Relaxed point defects in CsYCdSe3 (Cmcm)

Each is one defect in a periodic cell, named by the atoms that it adds and removes. Nearby atoms may have rearranged, and its site needn't be the most stable one. Unless it was free, the lattice is the bulk crystal's, which may come from another functional.

One Se vacancy (Cd8Cs8Se23Y8, charge +2), relaxed in r2SCAN:
47
Lattice="6.4167 8.0613 0 4.2778 0 11.1719 10.6945 -8.0613 0" pbc="T T T"
Se 6.431 -1.905 0.445
Se 14.942 -1.872 0.482
Se 8.541 6.118 0.5
Se 8.417 0.927 2.72
Se 10.706 -7.136 2.808
Cd 6.352 -0.8 2.791
Cd 2.133 -0.703 2.8
Cd 15.04 -0.743 2.814
Se 4.284 0.891 2.772
Se 12.96 0.967 2.76
Cs 6.403 3.923 2.822
Cs 10.659 3.923 2.771
Cs 12.914 -4.21 2.936
Cs 8.562 -4.166 3.037
Cd 10.695 -0.161 3.104
Se 10.716 -1.93 4.97
Se 6.383 -1.987 5.082
Se 15.006 -1.928 5.112
Se 8.542 6.142 5.092
Y 8.462 -0.086 5.627
Y 4.27 -0.041 5.573
Y 17.139 -0.003 5.604
Y 12.908 -0.052 5.664
Se 10.68 1.809 5.952
Se 6.418 1.864 6.042
Se 12.846 -6.164 6.058
Se 14.974 1.879 6.173
Cs 15.026 -3.925 8.13
Cs 10.692 -3.914 8.316
Cd 10.618 0.669 8.281
Cd 19.333 0.708 8.349
Cs 12.789 4.131 8.287
Cs 8.524 4.167 8.266
Se 8.516 -0.972 8.358
Se 12.807 -0.929 8.441
Cd 6.401 0.703 8.364
Se 10.712 7.112 8.378
Se 17.172 -0.902 8.471
Cd 14.996 0.645 8.452
Se 10.536 2.011 10.54
Se 13.014 -5.996 10.607
Se 6.424 1.923 10.658
Se 14.963 1.592 10.871
Y 12.488 0.219 11.105
Y 17.465 0.265 11.124
Y 4.355 -0.009 11.165
Y 8.471 -0.024 11.164

One Se vacancy (Cd8Cs8Se23Y8, charge -2), relaxed in r2SCAN:
47
Lattice="6.4167 8.0613 0 4.2778 0 11.1719 10.6945 -8.0613 0" pbc="T T T"
Y 4.237 -0.069 0.073
Y 12.89 -0.052 0.051
Y 6.422 7.988 0.156
Se 6.443 -1.945 0.515
Se 10.676 -1.945 0.499
Se 8.64 6.085 0.487
Se 14.951 -1.89 0.617
Cs 8.56 -4.23 2.767
Cs 12.898 -4.13 2.766
Cd 6.414 -0.684 2.803
Cd 10.639 -0.69 2.785
Cd 1.693 -0.395 2.805
Cd 15.447 0.028 2.782
Se 4.265 0.869 2.814
Se 12.712 0.942 2.781
Se 8.522 0.955 2.793
Cs 6.411 4.016 2.795
Cs 10.644 3.965 2.796
Se 14.947 -1.885 4.949
Se 6.455 -1.954 5.082
Se 10.679 -1.94 5.072
Se 8.639 6.06 5.121
Y 17.121 -0.087 5.433
Y 12.879 -0.031 5.489
Y 4.237 -0.103 5.566
Y 8.553 -0.009 5.602
Se 12.816 -6.19 6.031
Se 6.407 1.862 6.111
Se 10.702 1.884 6.088
Se 14.988 1.895 6.082
Cs 14.956 -3.925 8.238
Cs 10.682 -3.962 8.366
Se 12.827 -0.965 8.366
Se 17.1 -0.956 8.353
Se 8.559 -0.947 8.38
Cd 6.4 0.667 8.432
Cd 10.698 0.663 8.377
Cd 14.975 0.651 8.36
Cd 19.231 0.654 8.35
Cs 8.542 4.162 8.366
Se 10.692 7.127 8.431
Cs 12.82 4.141 8.472
Se 12.855 -6.165 10.636
Se 6.411 1.894 10.731
Se 10.692 1.87 10.678
Se 14.978 1.869 10.666
Y 12.835 -0.017 11.158

One Y vacancy (Cd8Cs8Se24Y7, charge -3), relaxed in r2SCAN:
47
Lattice="6.4167 8.0613 0 4.2778 0 11.1719 10.6945 -8.0613 0" pbc="T T T"
Se 6.474 -1.893 0.489
Se 10.624 -1.898 0.534
Se 8.867 5.993 0.547
Se 14.671 -2.064 0.556
Cs 8.552 -4.184 2.632
Cd 1.997 -0.576 2.582
Cd 15.111 -0.617 2.621
Cs 6.402 4.012 2.556
Cs 12.818 -4.173 2.817
Cd 6.408 -0.635 2.765
Cd 10.687 -0.64 2.8
Se 12.831 0.947 2.822
Se 4.284 0.971 2.782
Se 8.55 0.99 2.802
Cs 10.739 3.944 2.836
Se 10.68 -6.998 2.952
Se 8.536 6.176 4.935
Se 6.455 -1.918 5.021
Se 14.981 -1.872 5.013
Se 10.68 -1.904 5.072
Y 4.241 -0.015 5.593
Y 8.518 0.019 5.611
Y 12.873 -0.022 5.553
Y 17.149 0.013 5.57
Se 10.71 1.901 6.093
Se 14.936 1.915 6.143
Se 12.855 -6.18 6.231
Se 6.41 1.868 6.152
Se 10.712 6.992 8.211
Cs 10.653 -3.948 8.329
Se 8.56 -0.951 8.343
Cs 8.573 4.168 8.348
Se 12.84 -0.994 8.363
Se 17.108 -0.974 8.382
Cd 10.704 0.638 8.365
Cd 14.983 0.63 8.398
Cd 6.28 0.611 8.544
Cs 12.839 4.179 8.532
Cs 14.988 -4.016 8.609
Cd 19.397 0.571 8.584
Se 12.524 -5.997 10.617
Se 10.766 1.895 10.631
Se 6.72 2.059 10.608
Se 14.917 1.888 10.674
Y 8.518 0.009 11.169
Y 12.834 -0.002 11.168
Y 17.152 -0.013 11.167

One Cd vacancy (Cd7Cs8Se24Y8, charge -2), relaxed in r2SCAN:
47
Lattice="6.4167 8.0613 0 4.2778 0 11.1719 10.6945 -8.0613 0" pbc="T T T"
Y 10.678 -8.045 0.004
Y 8.664 -0.068 0.101
Y 12.731 -0.045 0.133
Se 6.386 -1.909 0.522
Se 10.702 -1.903 0.486
Se 14.999 -1.898 0.525
Se 8.548 6.156 0.499
Se 10.733 -7.084 2.79
Cs 8.611 -4.043 2.795
Cs 12.735 -3.941 2.795
Cd 2.14 -0.679 2.79
Cd 6.432 -0.585 2.782
Cd 14.966 -0.58 2.797
Se 8.602 0.896 2.789
Se 12.807 0.91 2.798
Se 4.239 0.978 2.79
Cs 10.726 3.836 2.779
Cs 6.436 3.873 2.786
Se 6.39 -1.894 5.056
Se 10.689 -1.905 5.101
Se 15.008 -1.91 5.055
Se 8.568 6.153 5.077
Y 8.663 -0.058 5.453
Y 12.736 -0.068 5.478
Y 4.294 0.019 5.576
Y 17.099 0.003 5.602
Se 12.845 -6.152 6.091
Se 6.431 1.895 6.078
Se 10.69 1.928 6.102
Se 14.962 1.882 6.079
Cs 10.701 -3.884 8.27
Se 8.542 -0.941 8.392
Se 12.841 -0.927 8.375
Se 17.133 -0.942 8.36
Cd 10.706 0.647 8.373
Cd 6.428 0.676 8.363
Cd 14.977 0.655 8.375
Cd 19.242 0.685 8.392
Cs 8.549 4.132 8.382
Cs 12.848 4.119 8.362
Se 10.698 7.117 8.375
Cs 14.954 -3.87 8.496
Se 14.983 1.93 10.645
Se 12.827 -6.168 10.68
Se 6.423 1.906 10.665
Se 10.708 1.894 10.661
Y 8.579 -0.001 11.153

One interstitial Se atom (Cd8Cs8Se25Y8, charge -2), loosely relaxed in r2SCAN:
49
Lattice="6.4167 8.0613 0 4.2778 0 11.1719 10.6945 -8.0613 0" pbc="T T T"
Se 6.926 -1.803 0.059
Y 4.245 -0.334 0.071
Y 8.689 0.205 0.077
Se 7.972 6.23 0.158
Se 10.803 -1.796 0.484
Se 14.873 -1.736 0.481
Se 4.28 -2.584 1.666
Cs 8.466 -4.075 2.58
Cs 6.477 3.913 2.611
Cs 12.875 -4.102 2.71
Cd 6.237 -1.025 2.659
Cd 8.694 7.054 2.656
Se 10.748 -7.059 2.763
Cd 10.722 -0.643 2.808
Cd 14.974 -0.521 2.771
Se 4.275 0.968 2.771
Se 12.792 1.051 2.837
Se 8.482 0.808 2.887
Cs 10.438 3.574 4.09
Se 10.743 -1.977 5.042
Se 15.033 -1.863 5.006
Se 6.392 -1.888 5.183
Se 8.479 6.294 5.175
Y 4.281 0.124 5.51
Y 17.118 0.137 5.503
Y 12.871 -0.054 5.631
Y 8.551 -0.131 5.651
Se 12.834 -5.994 6.013
Se 14.931 1.986 6.017
Se 6.525 1.929 6.095
Se 10.694 1.597 6.53
Cd 12.809 -7.247 8.293
Cs 10.723 -3.871 8.274
Cs 15.095 -3.895 8.324
Se 13.075 -1 8.314
Se 4.211 -0.785 8.282
Se 17.136 -0.826 8.339
Cd 15.016 0.797 8.335
Se 8.453 -1.12 8.41
Cd 6.446 0.678 8.395
Cs 12.725 4.093 8.473
Cs 8.618 4.173 8.612
Cd 10.747 0.222 8.717
Se 12.756 -5.945 10.561
Se 15.042 2.09 10.588
Se 6.497 1.937 10.659
Se 10.657 1.865 10.729
Y 14.893 -7.808 11.128
Y 17.1 0.157 11.148

One interstitial Cs atom (Cd8Cs9Se24Y8, charge +1), relaxed in r2SCAN:
49
Lattice="6.4167 8.0613 0 4.2778 0 11.1719 10.6945 -8.0613 0" pbc="T T T"
Y 12.927 -0.3 0.049
Y 8.558 -0.187 0.025
Y 10.668 -7.931 0.077
Y 4.278 0.265 0.085
Se 10.674 -2.149 0.577
Se 15.139 -1.996 0.581
Se 6.32 -1.847 0.595
Se 8.513 6.418 0.688
Cs 8.484 -4.164 2.75
Cd 10.684 -0.727 2.758
Cd 6.396 -0.49 2.799
Se 12.857 0.834 2.813
Se 8.605 0.96 2.782
Se 10.639 -7.048 2.898
Cs 12.819 -4.115 2.857
Cd 15.022 -0.728 2.856
Se 4.297 1.127 2.862
Cs 6.513 3.98 2.879
Cd 2.16 -0.473 2.968
Cs 10.707 3.918 3.087
Se 6.407 -1.821 5.009
Se 14.999 -1.96 5.148
Se 10.646 -1.924 5.062
Se 8.62 6.188 5.156
Y 12.837 -0.093 5.578
Y 8.543 0.021 5.582
Y 17.11 -0.047 5.646
Y 4.31 0.078 5.662
Se 10.688 1.822 6.045
Se 12.838 -6.182 6.113
Se 6.447 1.965 6.12
Se 14.946 1.861 6.193
Cs 12.439 4.186 7.595
Cs 10.949 -3.939 7.853
Cs 14.97 -3.941 8.447
Se 12.819 -1.006 8.389
Se 17.149 -1.044 8.391
Se 8.551 -0.83 8.404
Cd 14.995 0.565 8.443
Cd 19.234 0.65 8.415
Cd 10.745 0.689 8.4
Cd 6.42 0.777 8.432
Cs 8.57 4.156 8.482
Se 10.737 7.183 8.45
Cs 14.657 4.439 10.275
Se 12.728 -6.203 10.704
Se 10.849 1.947 10.668
Se 6.403 2.054 10.704
Se 15.075 1.438 10.884

One interstitial Y atom (Cd8Cs8Se24Y9, charge +3), loosely relaxed in r2SCAN:
49
Lattice="6.4167 8.0613 0 4.2778 0 11.1719 10.6945 -8.0613 0" pbc="T T T"
Y 12.932 0.01 0.039
Y 8.599 0.097 -0.001
Y 16.999 0.071 0.03
Y 4.272 0.358 0.145
Se 10.683 -1.764 0.422
Se 6.398 -1.893 0.548
Se 14.973 -1.893 0.529
Se 8.637 6.131 0.617
Se 10.722 -7.186 2.807
Cs 8.62 -4.177 2.752
Cs 12.817 -4.131 2.777
Cd 10.717 -0.656 2.757
Cd 14.962 -0.704 2.847
Se 8.514 0.909 2.801
Se 12.841 0.961 2.808
Cd 6.363 -0.658 2.883
Se 4.276 0.965 2.89
Cd 2.172 -0.67 2.959
Cs 6.399 3.918 2.972
Cs 10.654 3.785 3.354
Se 10.703 -1.937 5.004
Se 6.424 -1.991 5.083
Se 14.961 -1.935 5.13
Se 8.553 6.105 5.193
Y 8.541 -0.107 5.523
Y 12.842 -0.048 5.572
Y 17.1 -0.038 5.617
Y 4.299 -0.073 5.716
Se 12.899 -6.239 6.042
Se 14.953 1.91 6.018
Se 10.594 1.732 6.185
Se 6.476 1.777 6.175
Cs 10.967 -3.983 7.787
Cs 12.537 4.005 7.91
Cd 14.985 0.77 8.329
Cs 15.026 -3.908 8.376
Se 12.896 -0.903 8.448
Se 17.083 -0.847 8.432
Cd 6.416 0.561 8.449
Cd 19.267 0.695 8.38
Cs 8.444 4.154 8.432
Cd 10.666 0.518 8.464
Se 10.677 7.066 8.477
Se 8.539 -1.194 8.57
Y 8.572 -3.149 10.589
Se 14.974 2.12 10.643
Se 12.839 -6.092 10.657
Se 6.364 1.917 10.679
Se 10.729 1.964 10.653

One interstitial Cd atom (Cd9Cs8Se24Y8, charge +2), relaxed in r2SCAN:
49
Lattice="6.4167 8.0613 0 4.2778 0 11.1719 10.6945 -8.0613 0" pbc="T T T"
Y 4.299 -0.131 0.028
Y 12.893 -0.046 0.016
Cd 8.557 3.217 0.429
Se 6.447 -1.957 0.546
Se 14.918 -1.982 0.54
Se 10.716 -1.898 0.524
Se 8.547 5.867 0.538
Se 8.573 1.175 2.648
Se 10.727 -7.258 2.766
Cs 8.656 -4.154 2.772
Cs 12.777 -4.178 2.816
Cd 14.945 -0.718 2.823
Cd 6.485 -0.534 2.754
Cd 10.674 -0.546 2.761
Se 4.208 0.84 2.765
Se 12.861 0.981 2.754
Cd 8.536 7.206 2.842
Cs 10.933 4.023 3.191
Cs 6.19 3.929 3.276
Se 6.515 -1.767 5.035
Se 10.653 -1.784 5.036
Se 14.916 -1.867 5.149
Se 8.561 6.134 5.19
Y 12.828 0.055 5.524
Y 4.269 0.018 5.611
Y 17.108 0.012 5.589
Y 8.575 0.112 5.637
Se 14.986 1.957 6.014
Se 12.838 -6.149 6.07
Se 10.703 1.99 6.109
Se 6.394 1.93 6.193
Cs 12.891 4.273 7.936
Cs 10.729 -3.9 8.291
Se 12.839 -0.913 8.346
Cd 14.935 0.739 8.292
Cs 14.974 -3.918 8.418
Se 8.631 -0.889 8.385
Se 17.065 -0.868 8.4
Cd 6.402 0.63 8.437
Cd 10.76 0.736 8.362
Cd 19.252 0.688 8.357
Se 10.675 7.08 8.382
Cs 8.483 4.163 8.459
Se 14.96 1.97 10.623
Se 12.857 -6.198 10.681
Se 10.679 1.927 10.699
Se 6.425 1.687 10.795
Y 12.856 -0.183 11.111
Y 21.286 -0.079 11.161

Se in place of one Cd atom (Cd7Cs8Se25Y8, charge +2), relaxed in r2SCAN:
48
Lattice="6.4167 8.0613 0 4.2778 0 11.1719 10.6945 -8.0613 0" pbc="T T T"
Se 6.415 -1.92 0.457
Se 14.973 -1.928 0.47
Se 8.559 6.135 0.497
Se 10.701 -1.784 0.885
Se 10.697 -7.142 2.807
Cs 8.536 -4.153 2.791
Cs 12.908 -4.225 2.773
Cd 6.292 -0.838 2.794
Cd 15.098 -0.819 2.79
Cd 2.136 -0.696 2.793
Se 10.698 -0.329 2.793
Se 4.282 0.901 2.779
Se 8.357 0.899 2.775
Se 13.019 0.904 2.814
Cs 6.412 3.924 2.778
Cs 10.652 3.888 2.804
Se 10.713 -1.789 4.694
Se 6.417 -1.948 5.113
Se 14.97 -1.905 5.125
Se 8.541 6.135 5.088
Y 4.243 -0.035 5.587
Y 17.147 -0.007 5.594
Y 8.415 0.058 5.63
Y 12.983 0.094 5.658
Se 10.695 1.851 6.002
Se 12.824 -6.159 6.088
Se 6.375 1.915 6.07
Se 15.027 1.95 6.153
Cs 14.981 -3.953 8.198
Se 8.556 -0.953 8.318
Cd 10.665 0.689 8.322
Se 12.836 -0.94 8.381
Se 17.115 -0.937 8.441
Cd 6.399 0.683 8.373
Cd 14.997 0.695 8.441
Cd 19.277 0.688 8.378
Cs 8.554 4.147 8.355
Cs 12.81 4.151 8.393
Se 10.694 7.12 8.377
Cs 10.685 -3.96 8.571
Se 10.649 1.925 10.618
Se 12.897 -6.121 10.674
Se 6.421 1.906 10.655
Se 14.973 1.848 10.769
Y 12.686 0.079 11.109
Y 17.266 0.069 11.127
Y 4.321 -0.021 11.165
Y 8.515 -0.012 11.161

Cs in place of one Y atom (Cd8Cs9Se24Y7, charge -2), relaxed in r2SCAN:
48
Lattice="6.4167 8.0613 0 4.2778 0 11.1719 10.6945 -8.0613 0" pbc="T T T"
Y 12.803 -0.01 0.029
Se 6.489 -1.896 0.472
Se 10.608 -1.918 0.518
Se 14.54 -2.126 0.699
Se 8.996 5.948 0.658
Cs 8.548 -4.179 2.666
Cd 2.117 -0.638 2.745
Cd 6.424 -0.634 2.736
Se 4.294 1.003 2.725
Cs 6.424 3.978 2.702
Cd 10.693 -0.661 2.782
Cd 14.978 -0.712 2.815
Se 12.827 0.949 2.847
Se 8.571 0.985 2.785
Cs 12.749 -4.213 2.904
Cs 10.78 3.905 2.908
Se 10.653 -7.102 3.091
Se 6.459 -1.886 5.005
Se 8.563 6.165 5.039
Se 10.681 -1.906 5.06
Se 14.941 -1.937 5.151
Y 4.279 0.054 5.488
Y 8.551 0.023 5.56
Y 12.844 -0.019 5.602
Y 17.114 -0.045 5.669
Se 6.453 1.942 6.015
Se 12.828 -6.157 6.122
Se 10.713 1.911 6.102
Se 14.935 1.893 6.157
Se 10.74 7.099 8.061
Cs 10.615 -3.902 8.269
Se 8.567 -0.948 8.314
Cd 6.412 0.71 8.347
Cs 8.632 4.207 8.258
Se 12.824 -0.978 8.377
Se 17.103 -0.996 8.434
Cd 14.971 0.638 8.425
Cd 19.282 0.643 8.414
Cd 10.699 0.665 8.38
Cs 14.971 -3.974 8.474
Cs 12.848 4.181 8.49
Se 12.413 -5.958 10.512
Se 6.838 2.12 10.466
Se 10.782 1.923 10.644
Se 14.909 1.905 10.688
Y 8.588 0.012 11.132
Y 12.837 0.005 11.167
Cs 10.696 8.041 11.165

Cs in place of one Cd atom (Cd7Cs9Se24Y8, charge -1), loosely relaxed in r2SCAN:
48
Lattice="6.4167 8.0613 0 4.2778 0 11.1719 10.6945 -8.0613 0" pbc="T T T"
Y 4.349 0.117 0.011
Y 8.719 0.099 0.016
Se 15.136 -1.955 0.45
Se 8.616 6.258 0.534
Se 6.474 -1.809 0.585
Cs 13.863 3.05 2.518
Se 10.622 -6.991 2.756
Cs 13.02 -4.074 2.779
Cd 14.999 -0.733 2.765
Cd 2.122 -0.503 2.786
Cd 6.49 -0.468 2.818
Se 12.476 0.067 2.779
Se 8.739 0.892 2.824
Se 4.304 1.065 2.812
Cs 6.522 3.907 2.753
Cs 9.714 -2.517 2.898
Cs 10.455 4.055 2.895
Se 8.599 6.274 5.049
Se 15.114 -1.902 5.086
Se 6.479 -1.82 5.057
Y 12.808 -0.072 5.593
Y 4.349 0.09 5.583
Y 8.681 0.122 5.613
Y 17.119 0.107 5.559
Se 10.718 -1.796 5.771
Se 12.886 -6.064 6.037
Se 14.97 1.961 6.028
Se 6.477 2.005 6.101
Se 10.782 2.058 6.067
Cs 14.971 -3.84 8.172
Se 17.191 -0.864 8.261
Cd 19.296 0.739 8.311
Cs 12.949 4.24 8.295
Se 4.35 -0.858 8.356
Se 12.923 -0.729 8.42
Cd 6.438 0.829 8.42
Cd 10.758 0.796 8.355
Cd 15.081 0.818 8.389
Cs 8.609 4.221 8.41
Se 8.56 -0.761 8.465
Cs 10.802 -3.793 8.657
Se 12.848 -6.197 10.642
Se 6.442 2.011 10.731
Se 10.79 2.001 10.679
Se 15.155 1.99 10.73
Se 14.989 -1.905 11.111
Y 17.085 -0.201 11.143
Y 15.008 -8.004 11.154

Y in place of one Cs atom (Cd8Cs7Se24Y9, charge +2), relaxed in r2SCAN:
48
Lattice="6.4167 8.0613 0 4.2778 0 11.1719 10.6945 -8.0613 0" pbc="T T T"
Y 12.826 -0.093 0.013
Se 10.658 -1.991 0.498
Se 15.001 -1.994 0.478
Se 6.275 -1.964 0.733
Se 8.716 6.069 0.713
Se 10.46 -7.043 2.776
Cs 8.415 -4.189 2.808
Cs 12.812 -4.22 2.785
Y 4.303 -2.304 2.788
Cd 10.728 -0.795 2.795
Cd 14.886 -0.81 2.788
Cd 1.785 -0.454 2.796
Cd 6.788 -0.351 2.779
Se 4.269 0.689 2.79
Se 12.811 0.847 2.791
Se 8.836 1.114 2.803
Cs 6.438 3.839 2.777
Se 6.28 -1.944 4.848
Se 8.723 6.057 4.861
Se 10.647 -1.974 5.103
Se 14.99 -2.013 5.083
Y 12.832 -0.095 5.573
Y 8.685 0.048 5.593
Y 16.993 -0.042 5.621
Y 4.28 0.07 5.698
Se 12.781 -6.244 6.052
Se 14.945 1.831 6.097
Se 6.448 1.862 6.071
Se 10.754 1.877 6.113
Se 17.112 -1.045 8.338
Cs 10.685 -3.987 8.352
Cs 14.95 -3.975 8.398
Se 8.561 -0.976 8.364
Se 12.832 -1.025 8.421
Cd 6.421 0.642 8.37
Cd 10.746 0.632 8.382
Cd 14.977 0.592 8.38
Cd 19.203 0.605 8.363
Cs 8.571 4.083 8.381
Cs 12.862 4.075 8.378
Se 10.703 7.071 8.378
Se 12.801 -6.218 10.639
Se 15.025 1.849 10.645
Se 6.379 1.834 10.684
Se 10.739 1.838 10.698
Y 8.561 0.062 11.046
Y 12.962 0.005 11.138
Y 21.275 -0.007 11.147

Y in place of one Cd atom (Cd7Cs8Se24Y9, charge +1), relaxed in r2SCAN:
48
Lattice="6.4167 8.0613 0 4.2778 0 11.1719 10.6945 -8.0613 0" pbc="T T T"
Y 4.249 0.004 0.012
Se 6.392 -1.916 0.478
Se 10.689 -1.881 0.545
Se 14.988 -1.93 0.483
Se 8.552 6.146 0.5
Se 10.698 -7.133 2.794
Cs 8.565 -4.159 2.789
Cs 12.873 -4.196 2.792
Cd 2.137 -0.683 2.792
Cd 6.366 -0.746 2.794
Cd 15.03 -0.749 2.791
Y 10.69 -0.446 2.795
Se 4.278 0.924 2.791
Se 8.418 0.977 2.784
Se 12.964 0.967 2.801
Cs 6.404 3.932 2.793
Cs 10.675 3.965 2.788
Se 10.701 -1.883 5.042
Se 6.396 -1.938 5.097
Se 14.997 -1.92 5.107
Se 8.554 6.15 5.085
Y 4.261 -0.01 5.588
Y 17.138 0.006 5.572
Y 8.447 -0.01 5.683
Y 12.942 0.008 5.674
Se 10.691 1.846 6.003
Se 12.841 -6.143 6.078
Se 6.397 1.913 6.099
Se 14.996 1.921 6.132
Cd 10.666 0.685 8.328
Cs 10.7 -3.917 8.376
Cs 14.984 -3.911 8.397
Se 8.535 -0.945 8.385
Se 12.836 -0.938 8.379
Se 17.134 -0.937 8.37
Cd 6.391 0.695 8.397
Cd 15.002 0.692 8.424
Cd 19.281 0.699 8.362
Cs 8.556 4.143 8.356
Cs 12.823 4.14 8.391
Se 10.695 7.119 8.378
Se 10.673 1.912 10.622
Se 12.859 -6.145 10.661
Se 6.415 1.917 10.678
Se 14.977 1.857 10.744
Y 12.733 0.012 11.085
Y 17.215 -0.004 11.073
Y 4.298 -0.01 11.169

Cd in place of one Cs atom (Cd9Cs7Se24Y8, charge +1), relaxed in r2SCAN:
48
Lattice="6.4167 8.0613 0 4.2778 0 11.1719 10.6945 -8.0613 0" pbc="T T T"
Y 12.833 -0.133 0.008
Y 8.653 -0.023 0.003
Se 10.638 -2.026 0.489
Se 15.017 -2.01 0.464
Se 8.661 6.172 0.657
Se 6.145 -2 0.775
Se 10.521 -7.078 2.789
Cs 8.278 -4.221 2.813
Cs 12.761 -4.16 2.788
Cd 4.289 -2.371 2.809
Cd 10.685 -0.847 2.801
Cd 14.937 -0.833 2.779
Cd 2.042 -0.311 2.776
Cd 6.574 -0.318 2.796
Se 12.806 0.766 2.791
Se 8.766 1.017 2.789
Se 4.302 1.117 2.79
Cs 6.627 3.923 2.76
Se 8.811 6.088 4.824
Se 6.3 -1.896 4.915
Se 10.635 -2.021 5.116
Se 15.019 -2.028 5.081
Y 12.818 -0.145 5.576
Y 8.633 -0.007 5.589
Y 17.033 -0.049 5.578
Y 4.315 0.113 5.608
Se 12.77 -6.227 6.076
Se 10.751 1.821 6.096
Se 14.94 1.782 6.099
Se 6.487 1.906 6.088
Se 17.132 -1.071 8.319
Cs 10.645 -4.014 8.391
Cs 14.949 -4.001 8.386
Se 12.814 -1.079 8.432
Se 8.546 -0.973 8.391
Cd 14.966 0.526 8.378
Cd 10.731 0.596 8.377
Cd 19.218 0.597 8.37
Cd 6.429 0.658 8.374
Cs 8.618 4.08 8.368
Cs 12.849 4.079 8.351
Se 10.715 7.099 8.358
Se 15.009 1.794 10.64
Se 12.788 -6.24 10.658
Se 10.764 1.831 10.674
Se 6.367 1.89 10.669
Y 8.538 0.096 11.141
Y 21.329 -0.027 11.156
